Relaxed surfaces of Li2S (Fm-3m)

Miller indices refer to the conventional cell with roughly a = 5.7 Å. A slab's termination, or an adsorbate's site, needn't be the most stable one. Unless it was free, the lattice is the bulk crystal's, which may come from another functional.

A (221) slab (22 Li and 11 S atoms), relaxed in r2SCAN:
33
Lattice="4.0234 0 0 0 12.0703 0 0 0 24.4917" pbc="T T F"
Li 2.012 1.39 7.12
S 0 0.088 7.53
Li 2.012 10.999 8.005
Li 0 4.663 8.11
S 2.012 3.395 8.458
Li 0 2.027 8.946
Li 2.012 7.924 9.107
S 0 6.703 9.395
Li 0 11.431 9.842
Li 2.012 5.338 9.903
S 2.012 10.045 10.288
Li 2.012 2.68 10.818
Li 0 8.726 10.816
S 0 1.328 11.327
Li 2.012 0.003 11.775
Li 0 6.036 11.764
S 2.012 4.694 12.246
Li 0 3.352 12.728
Li 2.012 9.385 12.717
S 0 8.06 13.164
Li 0 0.662 13.676
Li 2.012 6.708 13.673
S 2.012 11.413 14.204
Li 2.012 4.05 14.589
Li 0 10.027 14.649
S 0 2.685 15.097
Li 2.012 1.464 15.384
Li 0 7.361 15.546
S 2.012 5.993 16.034
Li 0 4.725 16.382
Li 2.012 10.46 16.487
S 0 9.3 16.962
Li 2.012 7.998 17.372
